Relaxed point defects in In7Te10 (R32)

Each is one defect in a periodic cell, named by the atoms that it adds and removes. Nearby atoms may have rearranged, and its site needn't be the most stable one. Unless it was free, the lattice is the bulk crystal's, which may come from another functional.

One interstitial In atom (In29Te40, charge +3), relaxed in r2SCAN:
69
Lattice="-7.6351 -13.2244 0 -15.2702 0 0 0 -8.8162 -12.8013" pbc="T T T"
Te -7.512 -13.246 -12.786
Te -9.044 -8.841 -12.787
Te -18.428 -14.204 -12.662
Te -10.44 -16.474 -12.153
Te -19 -19.065 -11.705
In -17.527 -16.617 -11.673
Te -12.16 -20.332 -11.558
In -14.99 -20.248 -11.604
Te -14.496 -13.655 -11.552
In -6.264 -17.86 -11.468
In -15.266 -9.022 -11.515
In -13.203 -16.179 -11.391
In -12.126 -12.133 -11.161
In -4.412 -9.959 -11.199
Te -8.273 -19.591 -10.498
Te -17.128 -10.766 -10.272
Te -12.73 -9.524 -10.273
Te -6.204 -15.436 -9.997
In -9.069 -15.712 -9.6
Te -6.37 -11.031 -9.6
Te -10.248 -13.089 -9.207
Te -17.165 -15.777 -8.942
Te -8.391 -6.99 -8.941
Te -12.831 -16.951 -8.697
In -19.713 -16.584 -8.042
In -6.417 -8.796 -8.004
In -15.04 -6.302 -7.809
In -15.464 -17.724 -7.698
In -12.326 -14.346 -7.735
Te -3.889 -7.47 -7.658
In -17.677 -9.882 -7.611
Te -12.208 -6.173 -7.643
Te -14.65 -12.775 -7.498
In -13.279 -10.267 -7.544
Te -9.038 -17.283 -7.05
Te -10.71 -9.871 -6.608
Te -7.707 -13.124 -6.41
Te -18.387 -12.248 -6.405
Te -15.363 -8.702 -6.367
Te -19.876 -15.864 -5.302
In -7.435 -15.671 -5.272
In -5.53 -11.685 -5.222
Te -6.912 -9.202 -5.21
In -10.07 -12.1 -5.112
Te -11.569 -14.526 -5.02
In -4.501 -7.692 -4.87
In -7.71 -4.466 -4.895
In -12.1 -5.483 -4.837
In -14.149 -13.248 -4.695
Te -5.069 -5.064 -3.964
Te -16.062 -15.143 -3.822
Te -9.587 -6.366 -3.799
Te -17.812 -8.785 -3.268
Te -14.005 -6.597 -3.203
Te -13.978 -11.008 -3.139
Te -20.353 -12.659 -2.571
Te -0.717 -2.657 -2.606
Te -9.496 -11.311 -2.449
In -19.663 -10.053 -1.706
In -13.97 -4.396 -1.56
In -7.659 -13.301 -1.516
In -12.048 -12.159 -1.543
Te -6.792 -8.468 -1.381
In -5.443 -5.956 -1.295
In -7.352 -1.828 -1.176
Te -4.511 -1.778 -1.189
In -9.85 -5.464 -1.132
Te -11.429 -3.107 -1.104
Te -15.125 -8.833 -0.034

One interstitial In atom (In29Te40, charge -1), relaxed in r2SCAN:
69
Lattice="-7.6351 -13.2244 0 -15.2702 0 0 0 -8.8162 -12.8013" pbc="T T T"
Te -9.078 -8.86 -12.716
Te -19.068 -18.962 -11.662
In -17.609 -16.504 -11.654
Te -12.187 -20.294 -11.584
In -15.034 -20.188 -11.62
In -13.198 -16.017 -11.609
Te -14.327 -13.477 -11.619
In -11.442 -12.132 -11.492
In -6.356 -17.759 -11.358
In -15.163 -8.916 -11.369
In -4.403 -9.913 -11.181
Te -8.341 -19.542 -10.392
Te -17.112 -10.718 -10.274
Te -12.624 -9.509 -10.327
Te -6.305 -15.403 -9.919
In -9.405 -16.22 -9.597
Te -6.338 -11.006 -9.565
Te -17.154 -15.684 -8.975
Te -10.097 -13.231 -9.013
Te -12.745 -16.962 -8.916
Te -8.349 -6.939 -8.916
In -19.78 -16.419 -8.014
In -6.385 -8.761 -7.979
In -15.35 -17.577 -7.861
In -12.223 -14.394 -7.814
In -13.129 -10.299 -7.693
In -14.992 -6.264 -7.696
Te -12.173 -6.103 -7.744
In -17.604 -9.875 -7.589
Te -3.846 -7.457 -7.613
Te -14.546 -12.788 -7.543
Te -8.947 -17.527 -6.518
Te -7.602 -13.213 -6.389
Te -15.244 -8.787 -6.425
Te -18.332 -12.219 -6.343
Te -10.821 -9.78 -6.26
Te -19.751 -15.886 -5.196
In -10.009 -12.197 -5.202
In -5.509 -11.741 -5.155
Te -6.872 -9.217 -5.198
In -7.314 -15.747 -5.143
In -7.698 -4.392 -5.063
Te -11.569 -14.577 -5.01
In -12.059 -5.525 -4.936
In -14.071 -13.214 -4.755
In -4.504 -7.652 -4.829
Te -9.493 -6.359 -4.036
Te -16.004 -15.09 -3.887
Te -5.144 -5.043 -3.944
Te -17.821 -8.777 -3.254
Te -14.032 -6.534 -3.303
Te -14.045 -11.054 -3.074
Te -20.345 -12.573 -2.456
Te -9.48 -11.383 -2.475
Te -0.722 -2.569 -2.513
Te -11.512 -2.958 -1.877
In -12.036 -12.166 -1.562
In -19.71 -9.942 -1.644
In -13.949 -4.349 -1.606
In -7.639 -13.277 -1.366
In -10.088 -5.334 -1.434
Te -6.859 -8.438 -1.324
In -5.598 -5.867 -1.219
In -7.43 -1.852 -1.178
Te -4.576 -1.782 -1.153
Te -10.766 -7.658 -0.067
Te -3.111 -5.361 -0.114
Te -15.246 -8.785 -0.017
Te -7.774 -4.429 -0.016

One interstitial In atom (In29Te40, charge -3), relaxed in r2SCAN:
69
Lattice="-7.6351 -13.2244 0 -15.2702 0 0 0 -8.8162 -12.8013" pbc="T T T"
Te -15.199 -17.632 -12.747
Te -10.724 -16.22 -12.721
Te -7.503 -13.264 -12.525
Te -19.046 -19.027 -11.772
In -14.901 -20.189 -11.561
In -17.588 -16.574 -11.607
Te -12.051 -20.266 -11.511
In -13.204 -16.017 -11.504
In -15.173 -8.813 -11.387
In -6.299 -17.738 -11.307
Te -14.598 -13.544 -11.335
In -4.313 -9.892 -11.172
In -12.162 -12.087 -10.994
Te -8.295 -19.494 -10.341
Te -17.037 -10.65 -10.234
Te -12.713 -9.456 -10.121
Te -6.196 -15.49 -9.714
Te -6.33 -10.974 -9.654
Te -10.258 -13.279 -9.428
Te -17.066 -15.734 -8.938
Te -8.243 -6.989 -8.909
Te -12.679 -16.907 -8.834
Te -11.96 -6.182 -8.336
In -19.601 -16.633 -8.024
In -6.257 -8.786 -7.992
In -15.247 -17.628 -7.767
In -12.187 -14.313 -7.75
In -14.701 -6.175 -7.676
Te -3.759 -7.439 -7.624
In -17.474 -9.858 -7.473
Te -14.559 -12.794 -7.448
In -13.167 -10.351 -7.447
Te -8.872 -17.644 -6.486
Te -18.375 -12.302 -6.489
Te -10.622 -9.882 -6.499
Te -7.652 -13.226 -6.413
Te -15.149 -8.652 -6.292
Te -19.758 -16.025 -5.255
In -5.513 -11.764 -5.262
In -7.279 -15.783 -5.22
Te -6.814 -9.229 -5.232
In -12.648 -5.86 -5.178
In -10.005 -12.193 -5.113
Te -11.541 -14.548 -5.01
In -7.878 -4.751 -4.981
In -4.443 -7.646 -4.85
In -14.375 -13.25 -4.418
Te -9.825 -6.803 -4.368
Te -5.191 -5.103 -3.931
Te -16.187 -15.62 -3.561
Te -17.753 -8.872 -3.391
Te -13.422 -10.65 -3.194
Te -14.24 -6.456 -2.669
Te -20.253 -12.561 -2.597
In -11.799 -8.156 -2.524
Te -0.685 -2.483 -2.539
Te -9.31 -11.336 -2.439
In -9.809 -4.914 -1.823
In -19.661 -9.906 -1.717
In -11.86 -12.11 -1.48
In -7.461 -13.262 -1.39
Te -6.814 -8.391 -1.289
In -13.992 -4.132 -1.295
In -5.527 -5.854 -1.165
Te -4.417 -1.713 -1.165
In -7.269 -2 -1.045
Te -11.676 -2.651 -0.864
Te -16.446 -13.069 -0.274
Te -18.208 -5.494 -0.251

One interstitial In atom (In29Te40, charge +2, atomic moments summing to 0.6 μB), relaxed in r2SCAN:
69
Lattice="-7.6351 -13.2244 0 -15.2702 0 0 0 -8.8162 -12.8013" pbc="T T T"
Te -7.578 -13.273 -12.748
Te -14.474 -13.614 -11.655
In -14.951 -20.216 -11.594
Te -19.051 -18.954 -11.6
In -17.565 -16.531 -11.622
In -13.195 -16.149 -11.599
Te -12.104 -20.317 -11.534
In -15.187 -8.806 -11.352
In -6.31 -17.655 -11.246
In -12.073 -12.083 -11.24
In -4.314 -9.951 -11.147
Te -8.283 -19.473 -10.32
Te -12.596 -9.464 -10.281
Te -17.011 -10.705 -10.247
Te -6.308 -15.425 -9.638
Te -10.157 -13.224 -9.632
Te -6.293 -10.99 -9.567
Te -12.619 -16.946 -8.935
Te -17.002 -15.694 -8.944
Te -8.28 -6.948 -8.916
In -19.579 -16.449 -8.071
In -12.057 -14.325 -7.984
In -6.296 -8.745 -7.975
In -15.198 -17.624 -7.86
Te -12.087 -6.087 -7.692
Te -14.445 -12.78 -7.572
In -13.174 -10.243 -7.612
In -17.566 -9.853 -7.58
Te -3.773 -7.428 -7.606
In -14.938 -6.184 -7.648
Te -7.581 -13.112 -6.471
Te -18.298 -12.206 -6.364
Te -15.22 -8.737 -6.378
Te -1.31 -4.43 -6.304
Te -10.843 -9.686 -6.124
Te -19.725 -15.745 -5.286
In -7.305 -15.693 -5.287
Te -11.399 -14.535 -5.189
In -5.459 -11.655 -5.198
Te -6.815 -9.158 -5.184
In -9.874 -12.144 -5.136
In -7.506 -4.334 -5.054
In -11.943 -5.323 -4.965
In -13.919 -13.249 -4.804
In -4.404 -7.641 -4.82
Te -9.449 -6.215 -3.955
Te -15.876 -15.064 -3.856
Te -4.994 -5.026 -3.907
Te -13.954 -6.513 -3.421
Te -17.77 -8.773 -3.196
In -11.825 -8.763 -3.206
Te -13.912 -11.076 -3.014
Te -0.609 -2.538 -2.575
Te -20.264 -12.548 -2.52
Te -9.403 -11.379 -2.426
In -19.67 -9.936 -1.592
In -13.922 -4.347 -1.617
In -11.911 -12.263 -1.458
In -7.483 -13.284 -1.354
In -9.886 -5.414 -1.252
Te -6.804 -8.406 -1.238
In -5.449 -5.909 -1.223
Te -11.417 -3.031 -1.228
In -7.3 -1.882 -1.144
Te -4.447 -1.84 -1.135
Te -10.85 -7.87 -0.266
Te -16.596 -13.184 -0.09
Te -15.229 -8.835 -0.048
Te -18.31 -5.349 -0.01

One interstitial In atom (In29Te40, charge -2, atomic moments summing to 0.6 μB), loosely relaxed in r2SCAN:
69
Lattice="-7.6351 -13.2244 0 -15.2702 0 0 0 -8.8162 -12.8013" pbc="T T T"
Te -15.204 -17.635 -12.732
Te -10.752 -16.258 -12.689
Te -7.515 -13.276 -12.594
Te -19.046 -18.999 -11.762
In -14.905 -20.199 -11.573
In -17.588 -16.555 -11.602
Te -12.059 -20.255 -11.525
In -13.235 -16.027 -11.452
Te -14.587 -13.534 -11.355
In -15.163 -8.816 -11.397
In -6.294 -17.711 -11.3
In -4.295 -9.879 -11.16
In -12.127 -12.107 -11.052
Te -8.298 -19.488 -10.382
Te -17.023 -10.637 -10.226
Te -12.666 -9.47 -10.196
Te -6.232 -15.478 -9.685
Te -6.302 -10.974 -9.637
Te -10.236 -13.297 -9.473
Te -17.069 -15.731 -8.926
Te -8.257 -7.004 -8.924
Te -12.697 -16.922 -8.801
Te -11.997 -6.161 -8.294
In -19.618 -16.606 -8.013
In -6.265 -8.786 -7.983
In -15.281 -17.658 -7.789
In -12.161 -14.307 -7.774
In -14.76 -6.177 -7.731
Te -3.764 -7.441 -7.632
Te -14.52 -12.771 -7.509
In -13.125 -10.32 -7.495
In -17.476 -9.848 -7.475
Te -18.358 -12.283 -6.468
Te -10.592 -9.847 -6.506
Te -7.643 -13.226 -6.421
Te -1.243 -4.449 -6.442
Te -15.129 -8.662 -6.327
In -5.507 -11.776 -5.255
Te -19.759 -15.989 -5.247
In -7.278 -15.786 -5.226
Te -6.808 -9.235 -5.222
In -12.601 -5.836 -5.155
In -9.99 -12.17 -5.13
Te -11.536 -14.526 -5.033
In -7.831 -4.694 -4.991
In -4.433 -7.66 -4.859
In -14.364 -13.226 -4.497
Te -9.813 -6.654 -4.047
Te -5.16 -5.1 -3.954
Te -16.159 -15.57 -3.602
Te -17.752 -8.86 -3.37
Te -13.468 -10.681 -3.18
Te -14.352 -6.497 -2.715
Te -20.251 -12.566 -2.584
In -11.94 -8.181 -2.467
Te -0.68 -2.474 -2.543
Te -9.32 -11.33 -2.446
In -19.659 -9.914 -1.711
In -9.787 -5.034 -1.615
In -11.859 -12.122 -1.486
In -7.471 -13.247 -1.398
Te -6.813 -8.389 -1.285
In -14.048 -4.199 -1.331
In -5.491 -5.884 -1.208
Te -4.41 -1.72 -1.154
In -7.251 -1.967 -1.086
Te -11.611 -2.837 -0.986
Te -16.471 -13.096 -0.244
Te -18.228 -5.447 -0.193

One interstitial Te atom (In28Te41, charge +2), relaxed in r2SCAN:
69
Lattice="-7.6351 -13.2244 0 -15.2702 0 0 0 -8.8162 -12.8013" pbc="T T T"
Te -15.203 -17.502 -12.797
Te -18.32 -14.139 -12.782
Te -10.657 -16.567 -12.669
Te -7.585 -13.169 -12.716
In -14.836 -20.048 -11.59
Te -19.048 -18.932 -11.565
In -17.587 -16.495 -11.563
In -13.12 -16.04 -11.557
Te -12.004 -20.26 -11.516
Te -14.485 -13.542 -11.484
In -15.32 -8.758 -11.376
In -6.323 -17.664 -11.158
In -4.364 -9.911 -11.169
In -12.092 -12.032 -11.129
Te -12.73 -9.4 -10.279
Te -8.319 -19.454 -10.226
Te -17.088 -10.701 -10.245
Te -6.41 -10.936 -9.66
Te -6.285 -15.44 -9.553
Te -10.217 -12.932 -9.304
Te -8.298 -6.961 -8.992
Te -12.672 -16.954 -8.879
Te -17.07 -15.716 -8.862
In -6.334 -8.762 -7.974
In -19.619 -16.529 -7.948
In -12.108 -14.365 -7.906
In -15.25 -17.647 -7.832
In -13.439 -10.359 -7.742
Te -14.595 -12.927 -7.565
In -17.632 -9.867 -7.57
Te -3.833 -7.44 -7.57
In -14.987 -6.226 -7.544
Te -12.148 -6.15 -7.513
Te -7.55 -13.257 -6.442
Te -18.394 -12.254 -6.437
Te -10.893 -10.201 -6.424
Te -15.296 -8.81 -6.319
Te -1.381 -4.444 -6.271
Te -19.748 -15.823 -5.169
In -7.312 -15.818 -5.167
In -5.498 -11.699 -5.165
Te -6.877 -9.211 -5.195
Te -11.516 -14.691 -5.096
In -9.819 -12.454 -5.042
In -7.591 -4.474 -5.029
In -14 -13.325 -4.82
In -4.47 -7.681 -4.786
In -12.039 -5.417 -4.748
Te -12.06 -9.158 -4.115
Te -15.928 -15.142 -3.892
Te -5.064 -5.076 -3.865
Te -9.489 -6.271 -3.838
Te -17.819 -8.786 -3.166
Te -13.977 -6.469 -3.089
Te -13.963 -11.077 -3.008
Te -20.332 -12.521 -2.465
Te -9.432 -11.271 -2.502
Te -0.676 -2.491 -2.487
In -19.725 -9.905 -1.541
In -13.981 -4.249 -1.462
In -7.611 -13.19 -1.368
In -11.857 -12.199 -1.432
In -7.188 -1.913 -1.248
Te -4.345 -1.796 -1.163
Te -6.847 -8.377 -1.137
In -5.48 -5.886 -1.145
In -9.944 -5.425 -1.147
Te -11.416 -2.995 -1.095
Te -16.084 -12.693 -0.816

One interstitial Te atom (In28Te41, charge +4), loosely relaxed in r2SCAN:
69
Lattice="-7.6351 -13.2244 0 -15.2702 0 0 0 -8.8162 -12.8013" pbc="T T T"
Te -7.774 -13.028 -12.723
Te -12.161 -20.148 -11.711
In -14.997 -20.161 -11.63
Te -4.16 -14.539 -11.597
Te -14.661 -13.426 -11.631
In -15.399 -8.986 -11.593
Te -19.151 -19.193 -11.545
In -13.544 -16.011 -11.53
In -17.685 -16.784 -11.395
In -6.428 -17.977 -11.271
In -12.203 -12.004 -11.293
In -4.437 -9.763 -11.231
Te -9.62 -15.768 -10.831
Te -12.835 -9.435 -10.38
Te -8.401 -19.706 -10.326
Te -17.216 -10.685 -10.251
Te -6.304 -10.897 -9.572
Te -6.122 -15.716 -9.533
Te -10.245 -13.161 -9.5
Te -12.639 -17.004 -9.041
Te -8.247 -6.935 -8.91
Te -16.901 -15.815 -8.832
In -12.25 -14.448 -7.926
In -6.263 -8.696 -7.935
In -19.321 -16.739 -7.836
In -14.771 -6.421 -7.771
In -15.056 -17.728 -7.721
Te -14.611 -12.9 -7.652
In -13.316 -10.378 -7.725
In -17.603 -9.8 -7.555
Te -3.758 -7.345 -7.455
Te -11.935 -6.338 -7.549
Te -8.176 -17.031 -7.447
Te -10.533 -10.634 -7.408
Te -7.448 -13.142 -6.492
Te -18.259 -12.151 -6.295
Te -15.189 -8.783 -6.301
In -7.087 -15.638 -5.263
In -9.907 -12.367 -5.291
Te -11.523 -14.695 -5.204
In -5.437 -11.587 -5.188
Te -6.872 -9.142 -5.171
Te -19.557 -15.918 -5.137
In -14.012 -13.238 -4.851
In -7.378 -4.361 -4.919
In -11.906 -5.546 -4.792
In -4.472 -7.668 -4.694
Te -15.93 -15.081 -3.92
Te -9.305 -6.245 -3.886
Te -4.941 -5.089 -3.568
Te -13.88 -10.956 -3.349
Te -17.845 -8.751 -3.03
Te -13.667 -6.686 -2.99
Te -0.737 -2.651 -2.776
Te -9.51 -11.331 -2.702
Te -20.381 -12.579 -2.541
In -12.042 -12.112 -1.665
In -7.715 -13.286 -1.602
In -14.007 -4.299 -1.624
In -19.767 -10.004 -1.542
In -9.96 -5.052 -1.442
Te -6.999 -8.567 -1.17
Te -11.591 -2.782 -1.237
In -7.337 -1.711 -1.239
Te -4.502 -1.706 -1.191
In -5.87 -5.986 -1.055
Te -11.155 -7.384 -0.291
Te -16.675 -13.099 -0.102
Te -15.431 -8.752 -0.089

One interstitial Te atom (In28Te41, charge -2), relaxed in r2SCAN:
69
Lattice="-7.6351 -13.2244 0 -15.2702 0 0 0 -8.8162 -12.8013" pbc="T T T"
Te -15.325 -17.598 -12.743
Te -10.656 -16.653 -12.698
In -15.085 -20.175 -11.658
Te -12.233 -20.34 -11.583
Te -19.273 -18.857 -11.589
In -17.884 -16.424 -11.593
In -13.156 -16.218 -11.597
Te -14.462 -13.666 -11.55
In -6.941 -17.193 -11.446
In -15.37 -8.967 -11.33
In -12.073 -12.131 -11.185
In -4.454 -9.973 -11.246
Te -4.686 -14.436 -10.897
Te -8.442 -19.729 -10.263
Te -17.212 -10.92 -10.314
Te -12.735 -9.516 -10.319
Te -6.465 -11.01 -9.708
Te -10.151 -13.209 -9.544
Te -8.359 -6.971 -8.965
Te -12.656 -16.999 -8.871
Te -17.016 -15.779 -8.873
Te -6.382 -15.435 -8.884
In -6.403 -8.823 -8.076
In -12.06 -14.382 -7.953
In -15.232 -17.705 -7.82
In -19.455 -16.608 -7.754
Te -3.859 -7.55 -7.658
In -14.999 -6.333 -7.706
Te -14.464 -12.84 -7.623
In -13.165 -10.306 -7.608
In -17.651 -9.965 -7.64
Te -12.14 -6.227 -7.54
Te -8.92 -17.614 -6.465
Te -18.464 -12.326 -6.455
Te -15.304 -8.87 -6.392
Te -7.665 -13.164 -6.296
Te -10.774 -9.767 -6.346
Te -6.924 -9.215 -5.325
In -7.287 -15.777 -5.193
Te -11.448 -14.524 -5.156
In -9.967 -12.081 -5.072
In -5.518 -11.683 -5.126
Te -19.729 -15.967 -4.967
In -7.582 -4.477 -5.035
In -13.994 -13.263 -4.831
In -4.537 -7.7 -4.829
In -12.068 -5.606 -4.756
Te -4.981 -5.002 -4.078
Te -15.943 -15.125 -3.987
Te -9.473 -6.336 -3.905
Te -17.87 -9.051 -3.405
Te -13.998 -11.06 -3.192
Te -13.995 -6.656 -3.117
Te -0.68 -2.56 -2.537
Te -20.392 -12.535 -2.442
Te -9.492 -11.321 -2.367
Te -6.74 -8.28 -1.86
In -12.069 -12.139 -1.556
In -19.746 -9.878 -1.546
In -14.022 -4.396 -1.546
In -7.643 -13.27 -1.331
In -5.37 -5.899 -1.276
In -7.431 -1.817 -1.263
In -9.96 -5.523 -1.225
Te -11.481 -3.107 -1.166
Te -4.565 -1.761 -1.249
Te -17.884 -5.629 -0.829
Te -16.733 -13.191 -0.094
Te -7.609 -4.408 -0.143

One interstitial Te atom (In28Te41, charge -4), loosely relaxed in r2SCAN:
69
Lattice="-7.6351 -13.2244 0 -15.2702 0 0 0 -8.8162 -12.8013" pbc="T T T"
Te -15.246 -17.691 -12.683
Te -9.025 -8.821 -12.71
In -12.888 -16.107 -11.655
In -17.579 -16.547 -11.608
Te -14.247 -13.624 -11.622
Te -19.175 -18.932 -11.492
In -11.401 -11.847 -11.457
In -15.043 -20.216 -11.4
In -15.394 -8.786 -11.379
In -6.451 -17.632 -11.222
In -4.51 -9.851 -11.174
Te -12.281 -20.306 -10.918
Te -10.09 -15.326 -10.933
Te -8.494 -19.399 -10.388
Te -17.207 -10.711 -10.274
Te -12.898 -9.329 -10.279
Te -6.279 -15.352 -9.728
Te -6.346 -11.038 -9.472
Te -10.091 -13.331 -8.963
Te -12.812 -17.096 -8.866
Te -17.146 -15.758 -8.9
Te -8.455 -7.018 -8.708
In -19.745 -16.511 -8.027
In -6.387 -8.794 -7.872
In -12.22 -14.587 -7.77
In -15.354 -17.647 -7.746
Te -14.562 -12.956 -7.679
In -13.275 -10.403 -7.716
In -15.106 -6.26 -7.7
Te -12.257 -6.14 -7.665
In -17.65 -9.926 -7.577
Te -3.86 -7.502 -7.476
Te -10.628 -10.227 -6.834
Te -9.06 -17.511 -6.56
Te -15.292 -8.811 -6.413
Te -7.567 -13.273 -6.276
Te -18.359 -12.233 -6.254
Te -19.796 -15.904 -5.269
In -7.37 -15.876 -5.135
In -10.019 -12.303 -5.089
Te -6.84 -9.273 -5.076
Te -11.597 -14.668 -4.989
In -5.524 -11.792 -5.008
In -7.682 -4.437 -4.96
In -14.104 -13.254 -4.843
In -12.029 -5.516 -4.848
In -4.41 -7.762 -4.7
Te -9.472 -6.417 -4.051
Te -15.997 -15.097 -3.866
Te -5.097 -5.1 -3.907
Te -14.003 -10.85 -3.691
Te -14.231 -6.423 -3.453
Te -17.803 -8.838 -3.001
Te -9.402 -11.315 -2.577
Te -0.692 -2.589 -2.461
Te -20.329 -12.617 -2.314
Te -11.418 -3.217 -1.853
In -13.918 -4.406 -1.572
In -19.77 -9.976 -1.472
In -7.737 -13.236 -1.382
In -12.273 -11.288 -1.36
Te -6.852 -8.35 -1.211
In -5.492 -5.817 -1.171
In -10.076 -5.671 -1.153
In -7.307 -1.744 -1.201
Te -4.549 -1.377 -1.158
Te -11.321 -8.305 -0.986
Te -7.633 -4.326 -0.109
Te -18.305 -5.349 -0.012

One interstitial Te atom (In28Te41, charge +1, atomic moments summing to 0.6 μB), relaxed in r2SCAN:
69
Lattice="-7.6351 -13.2244 0 -15.2702 0 0 0 -8.8162 -12.8013" pbc="T T T"
Te -18.329 -14.153 -12.772
Te -15.211 -17.484 -12.741
Te -7.582 -13.126 -12.725
Te -10.63 -16.519 -12.611
In -14.865 -20.059 -11.567
Te -19.042 -18.945 -11.556
Te -12.028 -20.242 -11.462
In -17.596 -16.493 -11.528
In -13.114 -16.018 -11.531
Te -14.471 -13.51 -11.531
In -15.254 -8.777 -11.367
In -6.313 -17.677 -11.153
In -12.055 -12.037 -11.176
In -4.375 -9.891 -11.192
Te -17.086 -10.688 -10.269
Te -12.656 -9.407 -10.288
Te -8.276 -19.487 -10.212
Te -6.403 -10.937 -9.672
Te -6.306 -15.473 -9.529
Te -10.182 -13.097 -9.462
Te -8.311 -6.995 -8.958
Te -12.681 -16.984 -8.877
Te -17.097 -15.769 -8.816
In -6.334 -8.783 -7.967
In -19.646 -16.584 -7.927
In -12.095 -14.378 -7.932
Te -14.572 -12.957 -7.858
In -15.245 -17.688 -7.797
In -13.397 -10.421 -7.77
In -17.632 -9.898 -7.579
Te -3.835 -7.462 -7.547
In -14.964 -6.274 -7.517
Te -12.123 -6.2 -7.491
Te -7.56 -13.257 -6.433
Te -18.385 -12.262 -6.394
Te -10.888 -10.182 -6.398
Te -15.273 -8.876 -6.339
Te -1.375 -4.449 -6.326
Te -19.769 -15.829 -5.168
In -7.333 -15.822 -5.178
In -5.508 -11.717 -5.15
Te -6.893 -9.228 -5.191
Te -11.541 -14.698 -5.15
In -9.866 -12.479 -5.05
In -7.612 -4.473 -4.992
In -14.114 -13.149 -4.93
In -4.486 -7.703 -4.769
In -12.035 -5.415 -4.735
Te -12.017 -9.099 -4.029
Te -15.968 -15.169 -3.924
Te -5.073 -5.096 -3.855
Te -9.499 -6.292 -3.81
Te -17.822 -8.817 -3.17
Te -14.033 -6.399 -3.12
Te -13.897 -10.836 -2.877
Te -20.287 -12.53 -2.454
Te -9.387 -11.305 -2.509
Te -0.653 -2.472 -2.485
In -19.719 -9.913 -1.526
In -13.941 -4.208 -1.481
In -7.559 -13.203 -1.359
In -11.859 -12.108 -1.41
In -7.257 -1.861 -1.304
Te -4.413 -1.717 -1.189
Te -6.842 -8.384 -1.128
In -5.498 -5.872 -1.132
In -9.937 -5.396 -1.135
Te -11.381 -2.949 -1.136
Te -16.195 -12.699 -0.707

One interstitial Te atom (In28Te41, charge +3, atomic moments summing to 0.6 μB), loosely relaxed in r2SCAN:
69
Lattice="-7.6351 -13.2244 0 -15.2702 0 0 0 -8.8162 -12.8013" pbc="T T T"
Te -7.82 -13.04 -12.712
Te -12.161 -20.154 -11.706
Te -14.676 -13.382 -11.654
In -14.999 -20.137 -11.635
Te -19.151 -19.17 -11.558
Te -4.143 -14.517 -11.634
In -15.37 -8.987 -11.551
In -13.585 -15.942 -11.506
In -17.677 -16.769 -11.398
In -12.023 -11.981 -11.425
In -6.432 -17.951 -11.28
In -4.429 -9.764 -11.211
Te -9.592 -15.821 -10.734
Te -12.823 -9.406 -10.381
Te -8.396 -19.685 -10.33
Te -17.212 -10.692 -10.24
Te -6.113 -15.669 -9.583
Te -6.313 -10.899 -9.575
Te -10.162 -13.265 -9.375
Te -12.676 -16.998 -9.033
Te -8.257 -6.936 -8.916
Te -16.917 -15.806 -8.835
In -12.216 -14.466 -7.886
In -6.271 -8.695 -7.947
In -19.362 -16.694 -7.821
In -13.282 -10.39 -7.768
In -14.747 -6.422 -7.777
In -15.092 -17.72 -7.726
Te -14.581 -12.91 -7.642
Te -11.917 -6.324 -7.566
In -17.585 -9.801 -7.548
Te -3.763 -7.351 -7.462
Te -8.186 -17.051 -7.438
Te -10.508 -10.641 -7.364
Te -7.441 -13.173 -6.476
Te -18.266 -12.147 -6.291
Te -15.163 -8.799 -6.319
In -7.08 -15.676 -5.255
In -9.907 -12.392 -5.277
In -5.45 -11.608 -5.181
Te -6.873 -9.148 -5.186
Te -19.55 -15.929 -5.098
Te -11.524 -14.719 -5.145
In -7.414 -4.372 -4.925
In -14 -13.245 -4.849
In -11.91 -5.568 -4.802
In -4.482 -7.669 -4.701
Te -15.916 -15.084 -3.906
Te -9.31 -6.282 -3.888
Te -4.964 -5.088 -3.585
Te -13.892 -10.975 -3.325
Te -13.733 -6.684 -3.054
Te -17.853 -8.748 -3.041
Te -0.748 -2.656 -2.775
Te -9.508 -11.347 -2.685
Te -20.409 -12.561 -2.517
In -12.04 -12.127 -1.659
In -7.733 -13.309 -1.562
In -14.014 -4.315 -1.626
In -19.784 -9.984 -1.546
In -10.007 -5.025 -1.474
Te -11.625 -2.759 -1.544
Te -7.015 -8.543 -1.18
In -7.342 -1.728 -1.219
Te -4.503 -1.721 -1.164
In -5.889 -5.962 -1.06
Te -11.151 -7.324 -0.203
Te -16.665 -13.103 -0.087
Te -15.426 -8.738 -0.094
